Relaxed surfaces of CeRh3 (Pm-3m)

Miller indices refer to the conventional cell with roughly a = 4.0 Å. A slab's termination, or an adsorbate's site, needn't be the most stable one. Unless it was free, the lattice is the bulk crystal's, which may come from another functional.

A (111) slab (4 Ce and 12 Rh atoms), relaxed in RPBE:
16
Lattice="5.7825 0 0 2.8913 5.0078 0 0 0 22.6621" pbc="T T F"
Ce 5.783 3.339 7.69
Rh 1.446 0.835 7.902
Rh 4.336 0.835 7.902
Rh 2.891 3.338 7.902
Ce 2.891 1.669 10.165
Rh 5.783 1.688 10.158
Rh 4.353 4.164 10.158
Rh 7.212 4.164 10.158
Ce 0 0 12.498
Rh 4.353 2.513 12.504
Rh 7.212 2.513 12.504
Rh 5.783 4.989 12.504
Rh 1.445 0.834 14.76
Rh 4.337 0.834 14.76
Rh 2.891 3.339 14.76
Ce 5.783 3.339 14.972

A (111) slab with S added as an adsorbate (4 Ce, 12 Rh and 1 S atoms), relaxed in RPBE with the first 8 atoms held:
17
Lattice="5.7825 0 0 2.8913 5.0078 0 0 0 22.6621" pbc="T T F"
Ce 5.783 3.339 6.44
Rh 1.446 0.835 6.652
Rh 4.336 0.835 6.652
Rh 2.891 3.338 6.652
Ce 2.891 1.669 8.915
Rh 5.783 1.688 8.908
Rh 4.353 4.164 8.908
Rh 7.212 4.164 8.908
Ce 8.673 5.007 11.219
Rh 4.356 2.515 11.28
Rh 7.207 2.514 11.28
Rh 5.781 4.983 11.279
Rh 1.51 0.871 13.579
Rh 4.27 0.871 13.578
Rh 2.89 3.262 13.579
Ce 5.781 3.337 13.743
S 8.672 5.006 15.084
